Relaxed surfaces of Hf3TeC2 (P63/mmc)

Miller indices refer to the conventional cell with roughly a = 3.4 Å, c = 18.5 Å. A slab's termination, or an adsorbate's site, needn't be the most stable one. Unless it was free, the lattice is the bulk crystal's, which may come from another functional.

A (0001) slab (8 C, 12 Hf and 4 Te atoms), relaxed in r2SCAN:
24
Lattice="3.4372 0 0 0 5.9534 0 0 0 33.4855" pbc="T T F"
Te 0 0.093 7.463
Hf 1.719 4.957 9.63
Hf 0 1.961 9.676
C 1.719 0.971 10.728
C 0 3.97 10.733
Hf 1.719 2.986 12.127
Hf 0 5.934 12.128
C 0 1.98 13.462
C 1.719 4.955 13.472
Hf 1.719 0.979 14.574
Hf 0 3.964 14.576
Te 1.719 2.97 16.742
Te 0 5.946 16.744
Hf 1.719 0.987 18.91
Hf 0 3.956 18.911
C 0 1.978 20.014
C 1.719 4.957 20.023
Hf 0 0.01 21.359
Hf 1.719 2.957 21.358
C 1.719 0.994 22.753
C 0 3.948 22.758
Hf 1.719 4.938 23.81
Hf 0 1.98 23.856
Te 1.719 3.07 26.023

A (10-12) slab (16 C, 24 Hf and 8 Te atoms), relaxed in r2SCAN with the first 20 atoms held:
48
Lattice="3.4372 0 0 0 19.4205 0 0 0 28.7813" pbc="T T F"
Hf 1.719 0.205 11.837
C 0 18.28 12.446
Hf 1.719 9.611 12.781
Hf 0 6.973 12.974
Hf 1.719 16.683 12.974
Hf 1.719 4.335 13.167
C 0 15.086 13.502
Hf 1.719 13.741 14.111
C 1.719 7.962 14.335
Te 1.719 1.661 14.391
C 0 5.071 14.446
Te 0 11.372 14.391
Hf 0 18.713 14.67
C 1.719 17.368 15.279
Hf 0 8.698 15.615
Hf 1.719 6.06 15.807
Hf 0 15.771 15.807
Hf 0 3.422 16
C 1.719 14.173 16.335
Hf 0 12.828 16.945
Hf 1.719 6.13 7.857
Te 1.719 3.278 8.035
C 0 6.954 8.846
Hf 0 0.985 9.132
C 1.719 19.1 9.565
Hf 0 5.169 10.323
Hf 0 17.549 10.344
Hf 1.719 7.778 10.385
C 1.719 15.992 10.737
Te 1.719 12.329 11.187
Hf 0 14.646 11.299
Te 0 2.568 11.427
C 0 8.822 11.579
C 1.719 5.957 11.654
C 0 7.076 17.128
C 1.719 4.211 17.203
Te 1.719 10.465 17.355
Hf 1.719 17.807 17.482
Te 0 0.704 17.594
C 0 16.462 18.044
Hf 0 5.255 18.396
Hf 1.719 14.905 18.437
Hf 1.719 7.864 18.458
C 0 13.353 19.217
Hf 1.719 12.048 19.65
C 1.719 6.079 19.935
Te 0 9.755 20.746
Hf 0 6.903 20.925

A (10-10) slab (16 C, 24 Hf and 8 Te atoms), relaxed in r2SCAN with the first 24 atoms held:
48
Lattice="3.4372 0 0 0 18.4855 0 0 0 29.8834" pbc="T T F"
C 1.719 1.359 12.461
C 1.719 7.884 12.461
Hf 1.719 11.695 12.461
Hf 1.719 16.033 12.461
Hf 0 0 13.453
Te 0 4.621 13.453
Hf 0 9.243 13.453
Te 0 13.864 13.453
Hf 1.719 2.452 14.446
Hf 1.719 6.791 14.446
C 1.719 10.601 14.446
C 1.719 17.127 14.446
C 0 1.359 15.438
C 0 7.884 15.438
Hf 0 11.695 15.438
Hf 0 16.033 15.438
Hf 1.719 0 16.43
Te 1.719 4.621 16.43
Hf 1.719 9.243 16.43
Te 1.719 13.864 16.43
Hf 0 2.452 17.422
Hf 0 6.791 17.422
C 0 10.601 17.422
C 0 17.127 17.422
Te 0 4.621 7.115
Hf 1.719 2.49 8.69
Hf 1.719 6.752 8.69
C 0 1.33 9.482
C 0 7.913 9.482
Te 1.719 4.621 10.445
Hf 1.719 0.064 10.669
Hf 1.719 9.179 10.669
Hf 0 2.497 11.514
Hf 0 6.746 11.514
C 0 10.609 11.526
C 0 17.119 11.526
C 1.719 1.366 18.357
C 1.719 7.877 18.357
Hf 1.719 11.74 18.37
Hf 1.719 15.988 18.37
Hf 0 9.307 19.214
Hf 0 18.422 19.214
Te 0 13.864 19.438
C 1.719 10.573 20.402
C 1.719 17.155 20.402
Hf 0 11.733 21.193
Hf 0 15.995 21.193
Te 1.719 13.864 22.768

A (20-23) slab (32 C, 48 Hf and 16 Te atoms), relaxed in r2SCAN with the first 55 atoms held:
96
Lattice="3.4372 0 0 1.7186 38.0343 0 0 0 30.1637" pbc="T T F"
Te 3.437 22.461 11.84
Hf 3.437 5.669 11.867
Hf 3.437 15.119 12.108
Hf 1.719 36.636 12.202
Hf 1.719 20.119 12.295
Hf 1.719 29.57 12.537
Te 1.719 12.778 12.564
C 3.437 9.373 12.762
C 3.437 35.083 12.847
Hf 3.437 26.953 12.925
C 3.437 18.823 13.003
C 1.719 6.499 13.089
Te 3.437 3.094 13.287
Hf 1.719 24.337 13.314
Hf 1.719 17.27 13.649
Hf 1.719 33.787 13.555
Hf 1.719 0.753 13.742
Hf 1.719 10.203 13.983
Te 3.437 31.445 14.01
C 1.719 28.041 14.209
C 3.437 15.716 14.294
Hf 3.437 7.587 14.372
C 1.719 37.491 14.45
C 3.437 25.167 14.535
Te 1.719 21.762 14.734
Hf 1.719 4.97 14.761
Hf 1.719 14.42 15.002
Hf 3.437 35.938 15.095
Hf 3.437 19.42 15.189
Hf 3.437 28.871 15.43
Te 3.437 12.079 15.457
C 1.719 8.674 15.655
C 1.719 34.384 15.741
Hf 1.719 26.254 15.819
C 1.719 18.124 15.897
C 3.437 5.8 15.982
Te 1.719 2.396 16.18
Hf 3.437 23.638 16.208
Hf 3.437 33.088 16.449
Hf 3.437 16.571 16.542
Hf 3.437 0.054 16.636
Hf 3.437 9.504 16.877
Te 1.719 30.746 16.904
C 3.437 27.342 17.102
C 1.719 15.018 17.188
Hf 1.719 6.888 17.265
C 3.437 36.792 17.343
C 1.719 24.468 17.429
Te 3.437 21.063 17.627
Hf 3.437 4.271 17.654
Hf 3.437 13.722 17.895
Hf 1.719 35.239 17.989
Hf 1.719 18.722 18.082
Hf 1.719 28.172 18.323
Te 1.719 11.38 18.351
Te 3.437 4.59 7.114
Hf 1.719 25.774 7.865
Hf 1.719 2.167 8.165
Te 1.718 22.998 8.415
C 3.438 0.867 8.671
C 3.438 26.634 8.816
Hf 1.718 6.302 9.136
Hf 3.437 37.373 9.529
Hf 3.437 20.754 9.606
C 1.719 35.824 10.014
C 1.718 19.455 10.076
C 3.437 7.236 10.171
Hf 1.718 27.554 10.289
Te 1.719 3.819 10.368
Hf 3.436 24.93 10.412
Te 1.719 32.194 10.745
Hf 3.437 34.514 10.663
Hf 3.437 1.495 10.921
Hf 3.437 17.953 10.953
C 3.437 28.691 11.399
C 1.719 16.403 11.454
C 1.718 0.136 11.591
Hf 1.718 8.211 11.645
C 1.718 25.835 11.682
C 3.437 7.997 18.505
Hf 3.437 25.592 18.484
C 3.437 17.438 18.736
C 3.438 33.739 18.737
C 1.719 5.11 18.805
Hf 1.719 15.888 19.237
Hf 1.72 32.399 19.167
Hf 1.719 8.906 19.776
Hf 3.438 6.282 19.906
C 1.718 26.545 19.959
C 3.437 14.386 20.115
Te 3.438 30.186 20.357
Hf 1.719 13.088 20.585
Hf 3.436 27.401 20.905
C 1.718 7.199 21.37
Te 3.437 10.843 21.775
Hf 3.437 8.067 22.32

A (10-11) slab (16 C, 24 Hf and 8 Te atoms), relaxed in r2SCAN with the first 27 atoms held:
48
Lattice="3.4372 0 0 1.7186 18.7237 0 0 0 29.8391" pbc="T T F"
Hf 3.437 6.073 11.763
C 1.719 0.553 11.879
Te 1.719 13.215 11.908
C 3.437 9.835 12.369
Hf 1.719 17.777 12.643
C 1.719 6.995 12.917
Te 3.437 3.616 13.378
C 3.437 16.278 13.407
Hf 1.719 10.757 13.523
Hf 1.719 1.317 14.012
Hf 3.437 8.179 14.112
Hf 1.719 15.041 14.212
Hf 1.719 5.6 14.702
C 3.437 0.079 14.818
Te 3.437 12.741 14.847
C 1.719 9.362 15.308
Hf 3.437 17.304 15.582
C 3.437 6.522 15.856
Te 1.719 3.143 16.316
C 1.719 15.805 16.345
Hf 3.437 10.284 16.461
Hf 3.437 0.843 16.951
Hf 1.719 7.706 17.051
Hf 3.437 14.568 17.151
Hf 3.437 5.127 17.641
Te 1.719 12.268 17.786
C 3.437 18.33 17.757
Te 3.437 4.613 7.104
Hf 1.719 2.272 8.336
C 3.437 1.007 8.94
Hf 1.719 6.489 8.989
C 3.437 7.5 9.948
Hf 3.437 18.276 9.915
Te 1.719 4.107 10.403
C 1.719 16.752 10.545
Hf 3.437 1.836 11.125
Hf 1.719 8.589 11.344
Hf 3.437 15.504 11.314
C 3.437 8.909 18.203
Hf 1.719 16.83 18.334
C 1.719 6.051 18.723
C 3.437 15.387 19.316
Hf 1.719 9.912 19.4
Hf 3.437 7.305 19.73
Hf 1.719 14.135 19.888
C 1.719 8.329 21.12
Te 3.437 11.988 21.241
Hf 3.437 9.266 22.002

A (20-21) slab (28 C, 42 Hf and 14 Te atoms), relaxed in r2SCAN with the first 48 atoms held:
84
Lattice="3.4372 0 0 1.7186 37.0907 0 0 0 29.4141" pbc="T T F"
C 3.437 10.249 11.936
Hf 3.437 34.248 11.877
Te 1.719 22.793 11.951
C 1.719 0.956 12.183
Hf 1.719 27.4 12.322
C 3.437 16.753 12.46
C 1.719 7.461 12.707
Te 1.719 32.006 12.692
Hf 3.437 20.552 12.766
Hf 1.719 11.259 13.013
Hf 3.437 24.876 13.114
Hf 1.719 36.613 13.063
Te 3.437 4.129 13.434
Hf 1.719 15.584 13.361
C 3.437 28.674 13.42
C 1.719 19.382 13.667
Hf 3.437 8.735 13.805
C 3.437 35.179 13.943
Hf 1.719 1.887 14.249
Te 3.437 13.342 14.176
C 1.719 25.887 14.191
Hf 3.437 17.948 14.547
Hf 1.719 29.685 14.496
Hf 1.719 6.211 14.597
Hf 1.719 34.009 14.845
C 1.719 10.01 14.903
Te 3.437 22.555 14.918
C 3.437 0.717 15.15
Hf 3.437 27.161 15.289
C 1.719 16.514 15.427
C 3.437 7.222 15.674
Hf 1.719 20.313 15.733
Te 3.437 31.768 15.659
Hf 3.437 11.02 15.98
Hf 3.437 36.374 16.03
Hf 1.719 24.637 16.081
Hf 3.437 15.345 16.328
Te 1.719 3.89 16.401
C 1.719 28.436 16.387
C 3.437 19.143 16.634
Hf 1.719 8.496 16.772
C 1.719 34.94 16.91
Te 1.719 13.103 17.143
Hf 3.437 1.648 17.216
C 3.437 25.648 17.158
Hf 1.719 17.709 17.514
Hf 3.437 29.446 17.463
Hf 3.437 5.972 17.564
Te 3.437 4.628 7.108
Hf 1.718 2.393 8.511
Te 3.438 23.047 8.602
Hf 1.719 6.628 8.847
C 3.437 1.181 9.214
C 3.437 7.709 9.729
Hf 1.719 20.813 10.002
Hf 1.719 25.023 10.305
Hf 3.437 36.904 10.297
Te 1.719 4.371 10.436
C 3.438 19.592 10.666
Hf 1.719 8.898 11.016
C 1.718 35.43 11.033
C 3.438 26.173 11.137
Hf 3.437 2.174 11.332
Hf 3.438 6.405 11.672
Hf 1.719 18.21 11.768
C 3.437 9.782 17.821
Hf 3.438 33.725 17.763
C 1.719 0.49 18.062
Hf 1.719 26.974 18.083
C 3.437 16.346 18.49
C 1.719 6.975 18.565
Te 1.719 31.51 18.674
Hf 1.719 36.085 18.805
Hf 1.718 10.879 18.937
Hf 1.719 15.094 19.106
C 3.437 28.167 19.39
Hf 3.437 8.307 19.468
C 3.437 34.725 19.887
Hf 1.719 29.252 20.268
Te 3.437 13.036 20.58
Hf 1.719 33.505 20.583
C 1.719 9.424 20.777
Hf 3.437 10.41 21.6
Te 3.437 31.262 22.004

A (10-13) slab (16 C, 24 Hf and 8 Te atoms), relaxed in r2SCAN with the first 23 atoms held:
48
Lattice="3.4372 0 0 1.7186 20.5295 0 0 0 28.748" pbc="T T F"
C 3.437 7.819 11.838
C 1.719 14.99 11.996
Te 1.719 11.189 12.364
Hf 3.437 13.574 12.414
Hf 1.719 3.093 12.861
Hf 3.437 5.733 13.034
Hf 1.719 8.372 13.207
Te 1.719 0.277 13.704
Hf 1.719 18.421 13.654
C 3.437 17.005 14.071
C 3.437 3.646 14.23
Hf 1.719 15.35 14.374
C 1.719 6.525 14.518
C 3.437 13.695 14.676
Te 3.437 9.894 15.044
Hf 1.719 12.279 15.094
Hf 3.437 1.799 15.541
Hf 1.719 4.438 15.714
Hf 3.437 7.078 15.887
Hf 3.437 17.127 16.334
Te 1.719 19.511 16.384
C 1.719 15.71 16.752
C 1.719 2.352 16.91
Te 1.719 2.693 7.588
Hf 1.719 5.551 7.85
Hf 3.437 0.287 8.426
C 3.437 19.447 8.681
C 3.437 6.261 8.925
Hf 1.719 17.868 9.253
C 3.437 16.166 9.444
Hf 1.719 14.832 9.833
Hf 3.437 4.318 10.169
Hf 1.719 6.905 10.562
Te 3.437 1.586 10.891
Hf 3.437 19.721 11.035
C 1.719 18.266 11.43
C 1.719 4.919 11.588
Hf 3.437 16.642 11.769
Hf 3.437 14.116 16.881
C 3.437 5.261 17.204
C 1.719 12.441 17.397
Hf 3.437 11.071 17.567
Hf 3.437 3.221 18.147
Te 1.719 8.641 18.052
Hf 1.719 5.815 18.651
C 1.719 3.749 19.763
Te 3.437 6.818 20.928
Hf 3.437 4.099 21.008

A (11-26) slab (28 C, 42 Hf and 14 Te atoms), relaxed in r2SCAN:
84
Lattice="5.9534 0 0 0 21.167 0 0 0 25.5061" pbc="T T F"
Te 0.045 2.657 7.588
Te 2.95 13.312 7.626
Hf 0.119 8.043 7.832
Hf 5.025 5.212 7.902
Hf 3.809 15.899 7.989
C 1.926 9.085 8.383
C 0.909 6.132 8.484
C 0.845 19.704 8.52
Hf 3.736 10.119 8.67
C 2.047 16.573 8.695
Hf 5.027 20.62 8.776
Hf 2.88 7.216 9.183
Te 2.99 1.63 9.348
Hf 1.891 4.287 9.251
Hf 0.201 17.781 9.278
Te 5.92 12.164 9.38
Hf 1.039 14.812 9.368
C 4.919 8.463 9.704
C 3.948 5.213 9.796
C 4.109 19.029 9.842
C 4.973 15.801 9.864
Hf 2.094 19.974 10.168
Hf 0.949 9.433 10.308
Hf 5.912 6.434 10.611
Hf 4.927 3.412 10.659
Hf 3.02 16.978 10.713
Hf 4.009 13.982 10.761
Te 0.041 0.702 11.092
Te 2.976 11.3 11.132
C 0.996 4.356 11.248
C 1.95 7.594 11.254
C 1.063 18.177 11.316
C 1.993 14.923 11.357
Hf 3.94 8.574 11.763
Hf 5.041 19.134 11.869
Hf 2.969 5.577 11.99
Hf 2.029 2.564 12.137
Hf 0.013 16.147 12.094
Hf 0.97 13.134 12.228
C 4.008 3.512 12.711
C 4.927 6.765 12.713
Te 5.92 10.433 12.753
C 4.927 14.101 12.793
C 4.008 17.355 12.795
Te 3.007 21.017 12.753
Hf 0.97 7.732 13.278
Hf 0.013 4.72 13.412
Hf 2.029 18.303 13.369
Hf 2.969 15.289 13.517
Hf 5.041 1.732 13.637
Hf 3.94 12.293 13.744
C 1.993 5.944 14.149
C 1.063 2.69 14.19
C 1.95 13.272 14.252
C 0.996 16.511 14.258
Te 2.976 9.567 14.374
Te 0.041 20.165 14.414
Hf 4.009 6.885 14.745
Hf 3.02 3.888 14.793
Hf 4.927 17.455 14.847
Hf 5.912 14.433 14.895
Hf 0.949 11.434 15.198
Hf 2.094 0.893 15.339
C 4.973 5.066 15.642
C 4.109 1.837 15.664
C 3.948 15.654 15.711
C 4.919 12.404 15.802
Hf 1.039 6.055 16.139
Te 5.92 8.703 16.127
Hf 0.201 3.086 16.228
Te 2.99 19.237 16.158
Hf 2.88 13.651 16.323
Hf 1.891 16.58 16.255
Hf 5.027 0.247 16.731
C 2.047 4.294 16.811
Hf 3.736 10.748 16.836
C 0.845 1.163 16.986
C 0.909 14.735 17.022
C 1.926 11.782 17.123
Hf 3.809 4.968 17.518
Hf 5.025 15.655 17.604
Hf 0.119 12.824 17.674
Te 2.95 7.555 17.88
Te 0.045 18.209 17.918

A (11-24) slab (28 C, 42 Hf and 14 Te atoms), relaxed in r2SCAN:
84
Lattice="5.9534 0 0 0 19.7224 0 0 0 26.3743" pbc="T T F"
Hf 2.241 6.673 7.626
Hf 3.712 16.534 7.626
Te 3.004 4.018 7.655
Te 2.949 13.88 7.655
C 4.032 7.45 8.172
C 1.922 17.311 8.172
Hf 5.914 8.615 8.657
Hf 0.04 18.476 8.657
C 1.896 9.811 9.036
C 4.058 19.673 9.036
Hf 4.922 5.742 9.149
Hf 1.032 15.603 9.149
Hf 2.278 1.013 9.205
Hf 3.676 10.874 9.205
C 0.98 6.812 9.505
C 4.973 16.673 9.505
Te 0.044 3.134 9.572
Te 5.91 12.995 9.572
Hf 2.964 8.07 10.164
Hf 2.99 17.931 10.164
C 4.909 9.374 10.502
C 1.044 19.235 10.502
Hf 1.943 5.14 10.651
Hf 4.011 15.001 10.651
Hf 5.012 0.554 10.88
Hf 0.941 10.415 10.88
C 3.972 6.16 11.11
C 1.982 16.021 11.11
Te 2.989 2.548 11.453
Te 2.964 12.41 11.453
Hf 5.946 7.482 11.637
Hf 0.007 17.343 11.637
Hf 4.986 4.533 12.248
C 1.935 8.764 12.154
Hf 0.968 14.394 12.248
C 4.018 18.626 12.154
Hf 3.937 9.793 12.5
Hf 2.017 19.655 12.5
C 1.016 5.556 12.657
C 4.938 15.417 12.657
Te 0.038 1.935 13.187
Hf 2.977 6.866 13.187
Te 5.915 11.797 13.187
Hf 2.977 16.727 13.187
C 4.938 8.176 13.718
C 1.016 18.037 13.718
Hf 2.017 3.939 13.874
Hf 3.937 13.8 13.874
Hf 0.968 9.2 14.127
Hf 4.986 19.061 14.127
C 4.018 4.968 14.22
C 1.935 14.829 14.22
Hf 0.007 6.25 14.737
Hf 5.946 16.111 14.737
Te 2.989 1.322 14.921
Te 2.964 11.184 14.921
C 1.982 7.572 15.265
C 3.972 17.434 15.265
Hf 5.012 3.317 15.495
Hf 0.941 13.178 15.495
Hf 4.011 8.592 15.723
Hf 1.943 18.454 15.723
C 1.044 4.358 15.872
C 4.909 14.22 15.872
Hf 2.99 5.663 16.21
Hf 2.964 15.524 16.21
Te 0.044 0.737 16.803
Te 5.91 10.598 16.803
C 4.973 6.92 16.869
C 0.98 16.781 16.869
Hf 2.278 2.858 17.169
Hf 1.032 7.99 17.225
Hf 3.676 12.719 17.169
Hf 4.922 17.852 17.225
C 4.058 3.921 17.338
C 1.896 13.782 17.338
Hf 0.04 5.117 17.718
Hf 5.914 14.978 17.718
C 1.922 6.283 18.203
C 4.032 16.144 18.203
Hf 3.712 7.059 18.749
Te 2.949 9.714 18.719
Hf 2.241 16.92 18.749
Te 3.004 19.575 18.719

A (11-28) slab (32 C, 48 Hf and 16 Te atoms), relaxed in r2SCAN:
96
Lattice="5.9534 0 0 0 23.0378 0 0 0 25.7895" pbc="T T F"
Te 0.055 4.029 7.458
Te 5.898 15.548 7.458
C 5.154 11.332 7.785
C 0.8 22.851 7.785
Hf 4.996 6.505 8.144
Hf 0.958 18.024 8.144
Hf 5.052 0.795 8.215
Hf 0.901 12.314 8.215
Hf 5.928 9.391 8.371
Hf 0.025 20.91 8.371
C 0.888 7.343 8.808
C 5.065 18.862 8.808
C 1.841 10.507 9.012
C 4.112 22.026 9.012
Te 2.99 2.824 9.098
Te 2.964 14.343 9.098
Hf 1.889 5.456 9.354
Hf 3.881 11.394 9.437
Hf 4.064 16.975 9.354
Hf 2.072 22.913 9.437
Hf 2.833 8.404 9.614
Hf 3.12 19.923 9.614
C 3.922 6.311 10.026
C 2.031 17.83 10.026
C 4.888 9.514 10.347
C 1.065 21.033 10.347
Te 0.054 1.673 10.673
Hf 4.912 4.415 10.658
Te 5.899 13.192 10.673
Hf 1.042 15.934 10.658
Hf 5.897 7.412 10.976
Hf 0.056 18.931 10.976
Hf 0.909 10.401 11.09
Hf 5.045 21.92 11.09
C 0.977 5.282 11.347
C 4.976 16.801 11.347
C 1.946 8.494 11.733
C 4.008 20.013 11.733
Hf 2.014 3.398 12.003
Hf 3.939 14.917 12.003
Te 3.019 0.655 12.13
Te 2.934 12.174 12.13
Hf 2.965 6.409 12.231
Hf 2.989 17.928 12.231
Hf 3.922 9.405 12.384
Hf 2.031 20.924 12.384
C 4.01 4.265 12.688
C 1.944 15.784 12.688
C 4.92 7.491 13.101
C 1.033 19.01 13.101
Hf 5.008 2.351 13.405
Hf 0.945 13.87 13.405
Hf 0.012 5.346 13.559
Hf 5.941 16.865 13.559
Te 5.911 11.101 13.659
Te 0.042 22.62 13.659
Hf 0.962 8.358 13.786
Hf 4.991 19.877 13.786
C 1.031 3.262 14.057
C 4.922 14.781 14.057
C 1.999 6.474 14.442
C 3.954 17.993 14.442
Hf 2.068 1.355 14.7
Hf 3.885 12.874 14.7
Hf 3.033 4.344 14.813
Hf 2.921 15.863 14.813
Hf 4.018 7.341 15.131
Te 2.922 10.082 15.116
Hf 1.935 18.86 15.131
Te 3.031 21.601 15.116
C 4.042 2.242 15.442
C 1.911 13.761 15.442
C 5.008 5.445 15.764
C 0.946 16.964 15.764
Hf 0.144 3.352 16.175
Hf 5.81 14.871 16.175
Hf 5.049 0.362 16.352
Hf 1.088 6.3 16.435
Hf 0.904 11.881 16.352
Hf 4.866 17.819 16.435
Te 5.94 8.932 16.691
Te 0.013 20.451 16.691
C 1.136 1.249 16.778
C 4.818 12.768 16.778
C 2.088 4.413 16.981
C 3.865 15.931 16.981
Hf 3.002 2.365 17.419
Hf 2.951 13.884 17.419
Hf 3.934 5.251 17.646
Hf 3.878 10.96 17.575
Hf 2.019 16.77 17.646
Hf 2.076 22.479 17.575
C 3.776 0.424 18.005
C 2.177 11.943 18.005
Te 2.921 7.727 18.331
Te 3.032 19.246 18.331

A (11-26) slab (28 C, 42 Hf and 14 Te atoms), relaxed in r2SCAN with the first 32 atoms held:
84
Lattice="5.9534 0 0 0 21.167 0 0 0 25.1998" pbc="T T F"
Hf 1.984 5.93 10.808
Hf 0.992 16.514 10.808
C 4.961 10.095 11.164
C 3.969 20.679 11.164
Te 2.977 3.199 11.252
C 3.969 6.885 11.341
Te 0 13.782 11.252
C 4.961 17.469 11.341
Hf 1.984 0.467 11.696
Hf 0.992 11.051 11.696
Hf 0 8.072 12.003
Hf 2.977 18.655 12.003
Hf 4.961 5.093 12.309
Hf 3.969 15.677 12.309
C 1.984 9.258 12.664
C 0.992 19.842 12.664
Te 0 2.362 12.753
C 0.992 6.048 12.842
Te 2.977 12.945 12.753
C 1.984 16.632 12.842
Hf 3.969 10.213 13.197
Hf 4.961 20.797 13.197
Hf 2.977 7.235 13.503
Hf 0 17.818 13.503
Hf 1.984 4.256 13.81
Hf 0.992 14.839 13.81
C 4.961 8.421 14.165
C 3.969 19.005 14.165
Te 2.977 1.524 14.254
C 3.969 5.211 14.343
Te 0 12.108 14.254
C 4.961 15.795 14.343
Te 3.05 5.048 7.653
Te 5.88 15.632 7.653
Hf 3.102 10.488 7.809
Hf 5.828 21.071 7.809
Hf 2.071 7.616 7.941
Hf 0.906 18.199 7.941
C 4.024 0.98 8.349
C 4.906 11.564 8.349
C 3.905 8.573 8.475
C 5.025 19.157 8.475
Hf 2.248 2.058 8.695
Hf 0.729 12.641 8.695
Hf 5.878 9.684 9.132
Hf 3.053 20.267 9.132
Hf 4.884 6.741 9.325
Hf 4.046 17.325 9.325
Te 0.044 4.117 9.458
Te 2.932 14.7 9.458
C 1.014 0.368 9.653
C 1.963 10.951 9.653
C 0.988 7.68 9.831
C 1.989 18.263 9.831
Hf 4.99 1.349 10.277
Hf 3.94 11.933 10.277
Hf 2.958 8.922 10.591
Hf 0.019 19.505 10.591
Hf 1.029 9.406 14.722
Hf 1.948 19.989 14.722
Hf 0.01 6.418 14.903
Hf 2.967 17.001 14.903
Hf 5.022 3.397 15.388
Hf 3.908 13.98 15.388
C 1.975 7.601 15.701
C 1.002 18.184 15.701
C 1.083 4.33 15.793
C 1.894 14.913 15.793
Te 5.935 0.606 16.043
Te 2.995 11.189 16.043
Hf 4.007 8.574 16.171
Hf 4.923 19.158 16.171
Hf 3.148 5.589 16.37
Hf 5.782 16.173 16.37
Hf 2.051 2.657 16.711
Hf 0.925 13.241 16.711
C 4.999 6.833 16.911
C 3.931 17.417 16.911
C 3.786 3.624 17.04
C 5.144 14.207 17.04
Hf 0.818 7.536 17.584
Hf 2.159 18.119 17.584
Te 5.95 10.134 17.857
Te 2.98 20.718 17.857
